Relaxed structures from a DFT study of Bi on N's site at the prismatic stacking fault on (11-20) in GaN (P63mc)

They can include metastable forms and reference structures, such as a clean host or a free molecule. Learned potentials proposed many of the starting structures, and made any amorphous part.

A guest at one site (BiGa120N119), relaxed in r2SCAN:
240
Lattice="10.3685 0 0 0 11.0286 0 -2.5921 0 24.0629" pbc="T T T"
Ga -0.007 0.928 0.719
N 3.229 0.927 0.709
Ga 5.18 0.929 0.728
N 8.412 0.926 0.726
N 0.635 4.611 0.714
Ga 2.586 4.613 0.706
N 5.821 4.611 0.719
Ga 7.771 4.608 0.722
Ga -0.006 6.445 0.723
N 3.228 6.447 0.721
Ga 5.18 6.445 0.727
N 8.412 6.443 0.728
N 0.635 10.122 0.722
Ga 2.587 10.122 0.72
N 5.82 10.122 0.728
Ga 7.771 10.119 0.727
N 0.635 1.86 2.297
Ga 2.586 1.865 2.275
N 5.823 1.86 2.305
Ga 7.772 1.856 2.306
Ga -0.007 3.695 2.302
N 3.229 3.698 2.286
Ga 5.181 3.695 2.306
N 8.411 3.692 2.31
N 0.635 7.373 2.307
Ga 2.587 7.378 2.301
N 5.82 7.372 2.311
Ga 7.772 7.369 2.314
Ga -0.005 9.207 2.311
N 3.228 9.21 2.309
Ga 5.18 9.207 2.317
N 8.412 9.205 2.317
N 3.235 0.944 3.844
Ga -0.008 0.941 3.882
Ga 5.185 0.941 3.889
N 8.411 0.939 3.893
N 0.634 4.622 3.883
Ga 2.585 4.637 3.857
N 5.822 4.623 3.888
Ga 7.772 4.618 3.896
Ga -0.006 6.457 3.897
N 3.227 6.472 3.892
Ga 5.181 6.459 3.902
N 8.412 6.454 3.904
N 0.635 10.135 3.897
Ga 2.588 10.145 3.888
N 5.822 10.133 3.902
Ga 7.773 10.131 3.902
Ga 2.594 1.887 5.391
N 3.227 3.726 5.433
N 0.642 1.866 5.465
N 5.817 1.867 5.473
Ga 7.765 1.865 5.477
Ga -0.007 3.703 5.474
Ga 5.181 3.708 5.477
N 8.412 3.699 5.487
N 0.634 7.383 5.484
Ga 2.587 7.426 5.466
N 5.823 7.382 5.489
Ga 7.773 7.379 5.491
Ga -0.003 9.214 5.488
N 3.231 9.25 5.484
Ga 5.181 9.217 5.494
N 8.413 9.215 5.493
Ga -0.032 0.91 7.023
N 8.413 0.925 7.045
N 3.244 0.961 6.965
N 0.632 4.636 7.049
Ga 2.582 4.746 6.964
Ga 5.207 0.942 7.072
N 5.828 4.629 7.059
Ga 7.77 4.636 7.067
Ga -0.011 6.465 7.075
Ga 5.181 6.462 7.078
N 8.41 6.471 7.085
N 3.235 6.557 7.055
N 0.647 10.122 7.082
N 5.813 10.123 7.094
Ga 7.765 10.129 7.081
Ga 2.596 10.157 7.084
Ga 2.452 2.043 8.315
N 3.239 3.848 8.484
N 0.544 1.866 8.6
N 5.956 1.871 8.6
Ga 5.189 3.674 8.644
Ga 7.881 1.882 8.651
Ga -0.01 3.721 8.658
N 8.43 3.729 8.66
N 0.652 7.366 8.676
Ga 2.598 7.411 8.697
N 5.825 7.372 8.679
Ga 7.772 7.381 8.691
Ga 0.014 9.19 8.678
Ga 5.183 9.203 8.701
N 8.44 9.201 8.657
N 3.237 9.255 8.702
N 0.657 4.561 10.226
Ga 2.605 4.591 10.196
N 5.825 4.55 10.223
Ga 7.769 4.591 10.234
Ga 0.004 6.461 10.243
N 3.244 6.511 10.249
Ga 5.186 6.457 10.242
N 8.428 6.502 10.25
Ga 0.056 0.932 10.264
Ga 5.598 0.938 10.255
N 8.455 0.965 10.261
N 0.643 10.046 10.266
N 5.901 10.022 10.267
Ga 2.582 10.147 10.288
Ga 7.841 10.051 10.254
Bi 3.285 1.804 10.607
N 8.43 4.519 12.085
Ga 0.012 4.563 12.086
N 3.233 4.584 12.126
Ga 5.173 4.571 12.088
Ga 2.589 6.443 12.109
Ga 7.781 6.434 12.102
N 0.644 6.481 12.1
N 5.841 6.475 12.096
Ga -0.024 9.997 12.121
N 8.433 9.967 12.101
Ga 5.203 10.087 12.119
N 0.521 0.853 12.229
N 5.981 0.88 12.204
Ga 7.894 0.864 12.175
N 3.245 9.953 12.159
Ga 2.409 0.673 12.58
Ga 7.76 3.642 13.643
Ga -0.03 1.848 13.744
Ga 5.199 1.807 13.682
N 8.421 1.83 13.731
Ga 2.601 3.626 13.662
N 0.65 3.656 13.659
N 5.812 3.651 13.654
Ga -0.01 7.326 13.673
N 3.243 7.285 13.705
Ga 5.183 7.332 13.662
N 8.417 7.313 13.681
N 0.651 9.144 13.702
Ga 2.593 9.073 13.729
Ga 7.755 9.131 13.672
N 5.816 9.158 13.688
N 3.243 1.794 13.881
N 8.408 4.559 15.248
N 0.638 0.894 15.314
N 5.817 0.895 15.296
Ga 7.759 0.882 15.291
N 3.224 4.547 15.275
Ga -0.009 4.575 15.256
Ga 5.172 4.572 15.255
N 0.633 6.404 15.266
Ga 2.584 6.371 15.281
N 5.817 6.406 15.26
Ga 7.765 6.39 15.265
Ga -0.011 10.09 15.275
N 3.222 10.067 15.295
Ga 5.176 10.091 15.276
N 8.407 10.076 15.255
Ga 2.588 0.877 15.425
N 0.631 3.654 16.849
N 5.819 3.658 16.847
Ga 7.77 3.654 16.844
Ga 5.178 7.327 16.848
N 8.409 7.327 16.844
Ga -0.014 1.821 16.884
Ga 5.184 1.821 16.877
N 8.407 1.816 16.867
Ga 2.586 3.651 16.869
Ga -0.008 7.328 16.85
N 3.225 7.318 16.857
Ga 2.583 9.149 16.878
N 0.631 9.164 16.86
N 5.818 9.165 16.858
Ga 7.77 9.164 16.851
N 3.238 1.825 16.953
N -1.959 4.58 18.432
Ga -0.007 4.582 18.436
N 3.227 4.582 18.449
Ga 5.178 4.581 18.437
N 0.633 6.416 18.442
Ga 2.586 6.413 18.45
N 5.818 6.417 18.442
Ga 7.769 6.416 18.438
N -1.959 10.091 18.438
Ga -0.008 10.091 18.446
Ga 5.179 10.092 18.446
N 0.632 0.897 18.464
Ga 2.583 0.894 18.502
N 5.822 0.898 18.461
Ga 7.769 0.899 18.454
N 3.226 10.088 18.456
N -1.959 1.832 20.032
Ga -0.009 1.831 20.038
Ga 5.18 1.83 20.039
N 0.634 3.665 20.025
Ga 2.587 3.667 20.036
N 5.818 3.666 20.028
Ga 7.77 3.667 20.023
N -1.959 7.343 20.022
Ga -0.007 7.342 20.026
N 3.227 7.342 20.031
Ga 5.179 7.342 20.027
N 0.634 9.176 20.034
Ga 2.586 9.174 20.042
N 5.819 9.177 20.034
Ga 7.77 9.178 20.028
N 3.23 1.833 20.063
N 0.635 0.912 21.619
Ga 2.586 0.914 21.636
N 5.82 0.912 21.624
Ga 7.77 0.915 21.617
N -1.958 4.595 21.607
Ga -0.007 4.595 21.606
N 3.228 4.596 21.616
Ga 5.179 4.594 21.612
N 0.635 6.429 21.614
Ga 2.587 6.429 21.619
N 5.819 6.429 21.617
Ga 7.77 6.43 21.613
N -1.958 10.108 21.612
Ga -0.007 10.107 21.615
N 3.227 10.107 21.622
Ga 5.179 10.106 21.618
N -1.958 1.846 23.196
Ga -0.007 1.845 23.193
N 3.229 1.847 23.209
Ga 5.179 1.843 23.203
N 0.635 3.68 23.192
Ga 2.587 3.681 23.202
N 5.819 3.679 23.201
Ga 7.77 3.681 23.196
N -1.958 7.359 23.196
Ga -0.006 7.359 23.196
N 3.228 7.358 23.201
Ga 5.179 7.357 23.201
N 0.635 9.192 23.202
Ga 2.587 9.192 23.208
N 5.819 9.192 23.206
Ga 7.77 9.194 23.201

A guest at one site (BiGa120N119), relaxed in r2SCAN:
240
Lattice="10.3685 0 0 0 11.0286 0 -2.5921 0 24.0629" pbc="T T T"
Ga -0.008 0.919 0.711
N 3.226 0.917 0.703
Ga 5.177 0.919 0.717
N 8.409 0.918 0.714
N 0.632 4.601 0.703
Ga 2.583 4.602 0.679
N 5.82 4.601 0.712
Ga 7.769 4.599 0.709
Ga -0.009 6.436 0.711
N 3.226 6.436 0.699
Ga 5.178 6.436 0.716
N 8.409 6.434 0.717
N 0.632 10.113 0.715
Ga 2.584 10.114 0.705
N 5.818 10.113 0.72
Ga 7.769 10.111 0.718
N 3.233 3.666 2.237
N 0.632 1.839 2.298
Ga 2.585 1.839 2.286
N 5.818 1.837 2.307
Ga 7.769 1.837 2.301
Ga -0.013 3.673 2.282
Ga 5.181 3.672 2.292
N 8.407 3.673 2.292
N 0.632 7.354 2.299
Ga 2.584 7.361 2.279
N 5.818 7.355 2.304
Ga 7.769 7.353 2.306
Ga -0.009 9.19 2.3
N 3.225 9.194 2.287
Ga 5.178 9.192 2.306
N 8.409 9.188 2.305
Ga 2.59 4.591 3.792
Ga -0.007 0.915 3.884
N 3.224 0.929 3.872
Ga 5.172 0.917 3.895
N 8.408 0.917 3.888
N 0.637 4.59 3.864
N 5.815 4.589 3.881
Ga 7.762 4.591 3.877
Ga -0.01 6.424 3.883
N 3.226 6.426 3.851
Ga 5.179 6.426 3.886
N 8.408 6.426 3.895
N 0.631 10.109 3.889
Ga 2.585 10.129 3.865
N 5.819 10.111 3.894
Ga 7.769 10.11 3.892
Ga -0.022 3.644 5.431
N 8.418 3.649 5.443
N 3.227 3.681 5.364
Ga 2.588 7.394 5.407
N 3.239 9.189 5.417
N 0.644 1.82 5.483
Ga 2.597 1.83 5.482
N 5.8 1.827 5.499
Ga 7.753 1.827 5.478
Ga 5.192 3.679 5.49
N 0.635 7.349 5.466
N 5.818 7.341 5.478
Ga 7.763 7.355 5.48
Ga -0.016 9.178 5.471
Ga 5.186 9.177 5.479
N 8.405 9.188 5.481
Ga 2.436 4.78 6.755
N 3.229 0.786 7.008
Ga -0.027 0.855 7.03
N 8.417 0.891 7.04
N 0.522 4.611 7.013
N 5.971 4.611 7.013
Ga 7.896 4.629 7.025
N 3.229 6.528 6.996
Ga 2.589 10.007 7.031
Ga 5.188 0.882 7.092
Ga 5.19 6.397 7.067
Ga -0.027 6.466 7.072
N 8.416 6.485 7.089
N 0.636 10.058 7.077
N 5.816 10.067 7.087
Ga 7.76 10.093 7.079
Ga 2.439 1.408 8.665
N 0.535 1.729 8.671
N 5.978 1.722 8.674
Ga 7.901 1.779 8.684
Ga 0.063 3.644 8.69
Bi 3.334 3.646 8.708
Ga 5.746 3.645 8.695
N 8.445 3.674 8.677
N 0.653 7.327 8.675
Ga 2.598 7.321 8.682
N 5.814 7.315 8.673
Ga 7.757 7.369 8.699
N 3.232 9.145 8.656
Ga 5.174 9.142 8.689
Ga -0.001 9.152 8.691
N 8.42 9.192 8.676
N 3.255 0.754 10.242
Ga 5.201 0.882 10.217
Ga -0.012 0.866 10.28
N 8.441 0.932 10.28
N 0.511 4.584 10.318
N 6.003 4.588 10.322
Ga 7.925 4.624 10.297
Ga 5.182 6.449 10.266
Ga -0.011 6.512 10.28
N 8.435 6.558 10.285
Ga 2.608 9.923 10.305
N 0.656 9.982 10.28
N 5.84 9.997 10.263
Ga 7.777 10.058 10.263
N 3.233 6.632 10.36
Ga 2.411 4.755 10.599
N 0.662 0.949 12.107
Ga 2.603 0.878 12.092
Ga 7.765 0.92 12.11
N 5.82 0.962 12.086
Ga 5.213 4.623 12.132
N 0.671 6.545 12.132
N 5.824 6.536 12.127
Ga 7.754 6.494 12.129
N 8.426 10.04 12.118
Ga -0.002 10.067 12.13
Ga 5.185 10.073 12.114
Ga -0.029 4.648 12.193
N 8.431 4.605 12.174
Ga 2.622 6.628 12.213
N 3.245 9.995 12.16
N 3.268 4.711 12.295
N 3.227 1.844 13.644
Ga -0.001 1.861 13.644
Ga 5.174 1.862 13.638
N 8.419 1.841 13.659
N 0.647 3.687 13.696
Ga 2.592 3.681 13.718
N 5.824 3.686 13.684
Ga 7.765 3.666 13.678
Ga -0.013 7.391 13.696
Ga 5.188 7.397 13.699
N 8.417 7.367 13.7
N 0.641 9.209 13.71
Ga 2.582 9.21 13.744
N 5.836 9.216 13.697
Ga 7.772 9.187 13.684
N 3.254 7.417 13.796
N 5.816 0.949 15.247
N 0.632 0.947 15.252
Ga 2.582 0.941 15.26
Ga 7.766 0.927 15.256
Ga -0.012 4.61 15.282
N 3.227 4.596 15.313
Ga 5.174 4.613 15.274
N 8.409 4.593 15.271
N 0.632 6.443 15.274
Ga 2.583 6.425 15.311
N 5.822 6.445 15.275
Ga 7.769 6.427 15.275
Ga -0.014 10.145 15.279
N 3.23 10.149 15.302
Ga 5.178 10.145 15.273
N 8.408 10.124 15.269
N 8.409 1.847 16.842
Ga -0.008 1.853 16.845
Ga 5.178 1.855 16.842
N 5.817 9.204 16.85
N 3.226 1.853 16.85
N 0.633 3.685 16.859
Ga 2.584 3.683 16.881
N 5.819 3.687 16.854
Ga 7.768 3.682 16.855
Ga -0.008 7.368 16.856
N 3.226 7.369 16.878
Ga 5.177 7.367 16.857
N 8.41 7.364 16.852
N 0.634 9.204 16.852
Ga 2.586 9.205 16.869
Ga 7.768 9.199 16.851
N 0.633 0.927 18.43
Ga 2.585 0.927 18.436
N 5.817 0.929 18.43
Ga 7.768 0.926 18.43
N -1.96 4.607 18.438
Ga -0.01 4.608 18.439
Ga 5.177 4.608 18.44
N 0.633 6.442 18.439
N 5.818 6.443 18.441
Ga 7.769 6.442 18.438
N -1.959 10.12 18.437
Ga -0.008 10.122 18.438
Ga 5.177 10.122 18.439
N 3.227 4.61 18.457
Ga 2.585 6.443 18.455
N 3.227 10.124 18.451
N -1.959 1.847 20.017
Ga -0.007 1.847 20.016
N 3.225 1.848 20.023
Ga 5.177 1.847 20.019
N 0.634 3.68 20.016
Ga 2.585 3.682 20.031
N 5.818 3.681 20.022
Ga 7.768 3.682 20.02
N -1.959 7.364 20.023
Ga -0.008 7.363 20.022
N 3.227 7.366 20.035
Ga 5.177 7.363 20.026
N 0.633 9.197 20.02
Ga 2.585 9.199 20.031
N 5.818 9.198 20.023
Ga 7.769 9.198 20.022
N 0.633 0.923 21.599
Ga 2.585 0.924 21.608
N 5.817 0.923 21.604
Ga 7.768 0.924 21.603
N -1.96 4.604 21.603
Ga -0.009 4.603 21.595
N 3.227 4.605 21.612
Ga 5.177 4.602 21.606
N 0.633 6.437 21.602
Ga 2.585 6.439 21.613
N 5.818 6.437 21.61
Ga 7.768 6.439 21.606
N -1.959 10.118 21.607
Ga -0.008 10.118 21.604
N 3.226 10.12 21.614
Ga 5.177 10.117 21.609
N -1.959 1.844 23.189
Ga -0.007 1.843 23.184
N 3.225 1.844 23.195
Ga 5.176 1.842 23.192
N 0.635 3.676 23.17
Ga 2.585 3.679 23.191
N 5.817 3.677 23.189
Ga 7.767 3.678 23.184
N -1.959 7.36 23.19
Ga -0.008 7.361 23.183
N 3.226 7.361 23.197
Ga 5.177 7.358 23.195
N 0.634 9.193 23.185
Ga 2.585 9.195 23.196
N 5.817 9.193 23.194
Ga 7.768 9.195 23.191

A guest at one site (BiGa120N119), relaxed in r2SCAN:
240
Lattice="10.3685 0 0 0 11.0286 0 -2.5921 0 24.0629" pbc="T T T"
N 3.234 0.915 0.639
Ga -0.013 0.922 0.689
Ga 5.182 0.921 0.701
N 8.407 0.921 0.701
N 0.632 4.603 0.704
Ga 2.585 4.611 0.685
N 5.818 4.605 0.709
Ga 7.769 4.601 0.713
Ga -0.008 6.439 0.709
N 3.225 6.445 0.699
Ga 5.178 6.441 0.715
N 8.409 6.436 0.715
N 0.632 10.117 0.708
Ga 2.586 10.117 0.697
N 5.818 10.114 0.717
Ga 7.769 10.113 0.712
Ga 2.589 1.844 2.189
N 0.637 1.843 2.27
N 5.817 1.842 2.289
Ga 7.763 1.841 2.286
Ga -0.01 3.677 2.29
N 3.226 3.68 2.259
Ga 5.18 3.679 2.294
N 8.409 3.676 2.302
N 0.631 7.362 2.297
Ga 2.585 7.384 2.276
N 5.82 7.364 2.303
Ga 7.769 7.361 2.301
Ga -0.005 9.197 2.297
N 3.224 9.211 2.289
Ga 5.173 9.2 2.309
N 8.409 9.196 2.301
Ga -0.023 0.899 3.84
N 3.231 0.936 3.754
Ga 2.588 4.656 3.811
N 3.24 6.451 3.832
Ga 5.193 0.936 3.9
N 8.417 0.9 3.853
N 0.635 4.607 3.87
N 5.818 4.598 3.884
Ga 7.763 4.606 3.885
Ga -0.016 6.435 3.879
Ga 5.186 6.435 3.889
N 8.405 6.44 3.89
N 0.646 10.105 3.895
Ga 2.6 10.115 3.9
N 5.8 10.111 3.912
Ga 7.753 10.106 3.892
Ga 2.443 2.039 5.136
N 0.524 1.877 5.418
N 5.972 1.875 5.425
Ga 7.901 1.872 5.443
N 3.229 3.795 5.403
N 3.23 9.074 5.441
Ga -0.023 3.732 5.481
Ga 5.192 3.664 5.48
N 8.417 3.735 5.495
N 0.637 7.317 5.486
Ga 2.593 7.265 5.453
N 5.815 7.328 5.499
Ga 7.763 7.34 5.492
Ga -0.022 9.149 5.451
Ga 5.193 9.178 5.515
N 8.418 9.167 5.455
Ga 0.071 0.909 7.093
Ga 5.714 0.903 7.091
N 8.446 0.932 7.096
Bi 3.29 0.961 7.125
N 0.643 4.584 7.093
Ga 2.594 4.583 7.085
N 5.8 4.57 7.095
Ga 7.75 4.618 7.09
Ga -0.006 6.422 7.092
N 3.219 6.426 7.1
Ga 5.17 6.411 7.094
N 8.409 6.45 7.098
Ga 2.442 9.727 7.086
N 0.521 10.009 7.097
N 5.974 10.01 7.097
Ga 7.903 10.057 7.093
Ga -0.024 3.72 8.71
Ga 5.193 3.651 8.716
N 8.424 3.738 8.689
N 0.647 7.318 8.699
Ga 2.592 7.296 8.745
N 5.825 7.33 8.689
Ga 7.764 7.357 8.707
N 3.241 9.092 8.743
Ga 5.193 9.167 8.685
N 8.429 9.171 8.732
N 0.536 1.88 8.77
N 5.977 1.876 8.764
Ga 7.895 1.891 8.753
N 3.244 3.808 8.77
Ga -0.018 9.136 8.75
Ga 2.434 2.088 9.098
Ga -0.021 0.912 10.31
Ga 5.209 0.96 10.266
N 8.434 0.952 10.298
N 0.662 4.555 10.277
N 5.833 4.55 10.272
Ga 7.767 4.595 10.267
Ga 2.602 4.676 10.317
Ga -0.008 6.452 10.276
N 3.26 6.532 10.335
Ga 5.194 6.46 10.272
N 8.424 6.496 10.272
N 0.669 10.051 10.268
Ga 2.611 10.109 10.258
N 5.814 10.062 10.251
Ga 7.759 10.089 10.266
N 3.258 1.034 10.422
N 0.654 0.946 12.144
Ga 7.777 0.914 12.135
N 5.843 0.961 12.125
N 8.43 4.538 12.11
Ga 0.001 4.581 12.122
Ga 5.186 4.588 12.122
Ga 7.78 6.45 12.122
N 0.65 6.494 12.123
N 5.843 6.494 12.12
N 3.243 10.02 12.121
N 8.428 10.031 12.111
Ga 0.004 10.07 12.122
Ga 5.18 10.09 12.111
Ga 2.596 0.89 12.211
N 3.246 4.559 12.151
Ga 2.591 6.474 12.163
N 3.242 1.835 13.726
N 8.42 1.831 13.683
Ga -0.008 1.851 13.674
Ga 5.183 1.853 13.668
N 0.643 3.674 13.677
Ga 2.587 3.654 13.679
N 5.829 3.678 13.677
Ga 7.771 3.654 13.659
N 8.419 7.344 13.685
Ga -0.01 7.367 13.676
N 3.243 7.351 13.715
Ga 5.184 7.372 13.671
N 0.645 9.184 13.688
Ga 2.587 9.163 13.681
N 5.828 9.194 13.677
Ga 7.769 9.165 13.666
N 0.633 0.922 15.264
Ga 2.583 0.906 15.292
N 5.82 0.924 15.262
Ga 7.767 0.904 15.264
Ga -0.01 4.602 15.26
N 3.226 4.586 15.269
Ga 5.175 4.604 15.261
N 8.41 4.584 15.253
N 0.634 6.433 15.261
Ga 2.583 6.415 15.281
N 5.819 6.436 15.26
Ga 7.766 6.416 15.264
Ga -0.01 10.12 15.264
N 3.226 10.104 15.266
Ga 5.176 10.121 15.261
N 8.41 10.101 15.255
Ga -0.008 1.841 16.844
Ga 5.179 1.841 16.846
N 8.41 1.837 16.841
N 0.634 3.675 16.841
N 5.818 3.677 16.843
Ga 7.769 3.672 16.841
N 8.41 7.35 16.841
Ga -0.007 7.354 16.844
Ga 5.178 7.355 16.845
N 0.634 9.189 16.842
Ga 2.586 9.185 16.85
N 5.818 9.191 16.841
Ga 7.769 9.185 16.842
N 3.228 1.839 16.861
Ga 2.586 3.671 16.852
N 3.227 7.351 16.853
N 0.634 0.916 18.424
Ga 2.585 0.916 18.439
N 5.818 0.918 18.43
Ga 7.769 0.916 18.427
N -1.959 4.597 18.425
Ga -0.007 4.599 18.424
N 3.226 4.598 18.434
Ga 5.177 4.598 18.429
N 0.634 6.433 18.429
Ga 2.585 6.432 18.437
N 5.818 6.433 18.432
Ga 7.769 6.432 18.429
N -1.959 10.11 18.427
Ga -0.007 10.111 18.427
N 3.226 10.11 18.434
Ga 5.178 10.111 18.429
N -1.959 1.843 20.008
Ga -0.008 1.842 20.001
N 3.227 1.843 20.018
Ga 5.178 1.841 20.013
N 0.634 3.677 20.007
Ga 2.586 3.677 20.017
N 5.818 3.677 20.015
Ga 7.769 3.678 20.011
N -1.959 7.356 20.013
Ga -0.007 7.356 20.011
N 3.227 7.357 20.02
Ga 5.178 7.355 20.017
N 0.634 9.19 20.011
Ga 2.586 9.191 20.019
N 5.818 9.19 20.016
Ga 7.769 9.191 20.013
N 0.636 0.918 21.576
Ga 2.586 0.921 21.599
N 5.818 0.919 21.597
Ga 7.767 0.92 21.591
N -1.959 4.602 21.595
Ga -0.007 4.603 21.588
N 3.226 4.602 21.601
Ga 5.177 4.6 21.601
N 0.634 6.436 21.594
Ga 2.586 6.436 21.604
N 5.818 6.435 21.603
Ga 7.768 6.436 21.599
N -1.959 10.114 21.598
Ga -0.006 10.113 21.594
N 3.226 10.114 21.604
Ga 5.177 10.112 21.601
Ga -0.008 1.848 23.145
N -1.96 1.847 23.171
N 3.228 1.847 23.181
Ga 5.177 1.844 23.18
N 0.634 3.682 23.169
Ga 2.586 3.681 23.186
N 5.817 3.68 23.188
Ga 7.768 3.682 23.181
N -1.959 7.358 23.185
Ga -0.007 7.36 23.176
N 3.226 7.359 23.19
Ga 5.177 7.356 23.19
N 0.634 9.191 23.178
Ga 2.585 9.193 23.191
N 5.818 9.192 23.188
Ga 7.769 9.193 23.185

A guest at one site (BiGa120N119), relaxed in r2SCAN:
240
Lattice="10.3685 0 0 0 11.0286 0 -2.5921 0 24.0629" pbc="T T T"
Ga 2.59 4.596 0.599
Ga -0.005 0.922 0.706
N 3.225 0.934 0.697
Ga 5.174 0.924 0.717
N 8.409 0.921 0.709
N 0.638 4.596 0.681
N 5.817 4.595 0.699
Ga 7.763 4.594 0.696
Ga -0.009 6.43 0.7
N 3.227 6.432 0.668
Ga 5.181 6.432 0.704
N 8.409 6.43 0.711
N 0.632 10.115 0.706
Ga 2.586 10.135 0.685
N 5.82 10.117 0.712
Ga 7.77 10.114 0.71
Ga -0.022 3.651 2.249
N 3.231 3.685 2.163
Ga 2.589 7.404 2.223
N 3.241 9.198 2.239
N 0.647 1.828 2.305
Ga 2.6 1.835 2.31
N 5.8 1.835 2.321
Ga 7.754 1.828 2.301
Ga 5.193 3.688 2.309
N 8.418 3.651 2.262
N 5.819 7.35 2.295
N 0.636 7.358 2.281
Ga 7.764 7.356 2.295
Ga -0.015 9.186 2.288
Ga 5.187 9.187 2.297
N 8.406 9.19 2.297
Ga 2.44 4.787 3.546
N 3.23 0.788 3.846
N 0.523 4.627 3.829
N 5.974 4.627 3.832
N 3.229 6.539 3.815
Ga -0.021 0.87 3.859
Ga 5.192 0.899 3.923
N 8.419 0.887 3.862
Ga 7.903 4.622 3.852
Ga 5.193 6.415 3.89
Ga -0.022 6.483 3.892
N 8.418 6.484 3.903
Ga 2.593 10.006 3.86
N 0.638 10.067 3.895
N 5.816 10.078 3.906
Ga 7.763 10.087 3.901
Ga 2.444 1.421 5.502
N 0.525 1.732 5.506
N 5.974 1.734 5.506
Ga 7.904 1.767 5.505
Ga 0.073 3.665 5.508
Bi 3.303 3.681 5.516
Ga 5.728 3.664 5.506
N 8.444 3.674 5.508
N 0.646 7.335 5.507
Ga 2.599 7.315 5.507
N 5.801 7.321 5.508
Ga 7.754 7.357 5.506
Ga -0.003 9.175 5.505
N 3.221 9.16 5.505
Ga 5.174 9.165 5.506
N 8.41 9.193 5.506
Ga -0.023 0.856 7.144
Ga 5.19 0.886 7.082
N 8.419 0.892 7.147
Ga 5.19 6.404 7.119
Ga -0.026 6.474 7.114
N 8.418 6.492 7.11
Ga 2.59 10.012 7.145
N 0.637 10.056 7.117
N 5.816 10.069 7.106
Ga 7.761 10.096 7.106
N 3.23 0.79 7.159
N 0.521 4.621 7.187
N 5.974 4.62 7.182
Ga 7.901 4.633 7.157
N 3.229 6.55 7.2
Ga 2.434 4.806 7.474
N 0.657 1.821 8.692
Ga 2.601 1.849 8.697
N 5.811 1.83 8.678
Ga 7.755 1.845 8.712
Ga 5.196 3.669 8.71
N 8.427 3.654 8.742
N 0.649 7.35 8.723
N 5.829 7.344 8.711
Ga 7.765 7.373 8.725
Ga -0.014 9.165 8.73
Ga 5.189 9.167 8.722
N 8.416 9.193 8.706
Ga -0.023 3.628 8.769
N 3.241 3.684 8.84
Ga 2.591 7.42 8.801
N 3.253 9.201 8.763
Ga 0.003 0.936 10.262
Ga 5.181 0.941 10.254
N 3.243 0.991 10.274
N 8.429 0.978 10.265
N 0.657 4.524 10.302
N 5.835 4.533 10.285
Ga 7.769 4.574 10.281
Ga 0.002 6.436 10.272
Ga 5.185 6.443 10.271
N 3.244 6.478 10.309
N 8.431 6.479 10.265
N 0.651 10.06 10.269
Ga 2.593 10.127 10.282
N 5.841 10.064 10.265
Ga 7.779 10.102 10.263
Ga 2.598 4.546 10.387
Ga 7.777 0.942 12.11
N 0.653 0.986 12.108
Ga 2.595 0.956 12.12
N 5.836 0.989 12.104
N 8.426 4.548 12.123
Ga -0.005 4.589 12.137
Ga 5.196 4.592 12.134
N 0.652 6.496 12.118
Ga 2.594 6.472 12.145
N 5.842 6.499 12.116
Ga 7.781 6.456 12.114
Ga 0.001 10.105 12.115
N 3.246 10.075 12.123
Ga 5.187 10.109 12.112
N 8.43 10.062 12.109
N 3.258 4.571 12.19
N 3.237 1.846 13.684
N 8.42 1.84 13.672
Ga -0.006 1.863 13.659
Ga 5.18 1.865 13.658
N 0.644 3.684 13.686
Ga 2.585 3.664 13.701
N 5.833 3.685 13.687
Ga 7.772 3.662 13.668
Ga -0.007 7.384 13.661
N 3.24 7.373 13.693
Ga 5.182 7.385 13.661
N 8.42 7.359 13.673
N 0.645 9.205 13.673
Ga 2.588 9.191 13.667
N 5.829 9.207 13.672
Ga 7.771 9.181 13.657
N 0.634 0.932 15.249
N 0.634 6.449 15.25
N 8.41 10.111 15.249
Ga 2.583 0.915 15.262
N 5.818 0.934 15.25
Ga 7.767 0.914 15.254
Ga -0.011 4.618 15.26
N 3.228 4.603 15.276
Ga 5.176 4.617 15.263
N 8.41 4.599 15.254
Ga 2.584 6.434 15.266
N 5.818 6.45 15.252
Ga 7.767 6.43 15.254
Ga -0.01 10.131 15.254
N 3.227 10.115 15.259
Ga 5.176 10.131 15.256
Ga -0.007 1.849 16.834
N 3.226 1.846 16.841
Ga 5.178 1.849 16.837
N 8.41 1.844 16.834
N 0.635 3.683 16.832
Ga 2.586 3.681 16.85
N 5.819 3.684 16.839
Ga 7.769 3.68 16.836
Ga -0.007 7.366 16.833
N 3.227 7.363 16.843
Ga 5.178 7.365 16.838
N 8.41 7.36 16.834
N 0.634 9.2 16.832
Ga 2.586 9.197 16.841
N 5.818 9.2 16.836
Ga 7.77 9.195 16.835
N 0.634 0.925 18.418
Ga 2.586 0.924 18.427
N 5.818 0.925 18.423
Ga 7.769 0.924 18.421
N -1.959 4.604 18.419
Ga -0.008 4.606 18.411
N 3.228 4.606 18.43
Ga 5.178 4.605 18.424
N 0.634 6.44 18.416
Ga 2.586 6.44 18.427
N 5.818 6.441 18.424
Ga 7.769 6.439 18.42
N -1.959 10.117 18.421
Ga -0.007 10.12 18.418
N 3.227 10.119 18.427
Ga 5.178 10.119 18.424
N -1.958 1.845 20.007
Ga -0.006 1.845 20.003
N 3.226 1.846 20.013
Ga 5.178 1.844 20.01
N 0.636 3.678 19.984
Ga 2.587 3.681 20.009
N 5.818 3.679 20.006
Ga 7.768 3.68 20.001
N -1.958 7.362 20.005
Ga -0.007 7.364 19.998
N 3.227 7.362 20.011
Ga 5.178 7.361 20.01
N 0.635 9.197 20.001
Ga 2.586 9.197 20.011
N 5.818 9.196 20.01
Ga 7.769 9.197 20.007
N 0.634 0.92 21.586
Ga 2.586 0.922 21.599
N 5.818 0.921 21.596
Ga 7.769 0.922 21.593
N -1.959 4.605 21.582
Ga -0.008 4.606 21.555
N 3.229 4.605 21.592
Ga 5.178 4.602 21.59
N 0.635 6.44 21.578
Ga 2.587 6.439 21.595
N 5.818 6.438 21.596
Ga 7.769 6.44 21.59
N -1.959 10.116 21.594
Ga -0.006 10.117 21.585
N 3.227 10.116 21.599
Ga 5.178 10.114 21.598
N 0.643 3.67 23.11
N -1.959 1.843 23.18
Ga -0.006 1.843 23.17
N 3.227 1.841 23.189
Ga 5.178 1.84 23.184
Ga 2.591 3.677 23.173
N 5.816 3.677 23.172
Ga 7.764 3.677 23.162
N -1.959 7.359 23.178
Ga -0.007 7.366 23.158
N 3.227 7.36 23.183
Ga 5.178 7.356 23.185
N 0.634 9.2 23.169
Ga 2.587 9.197 23.186
N 5.818 9.192 23.185
Ga 7.769 9.194 23.18
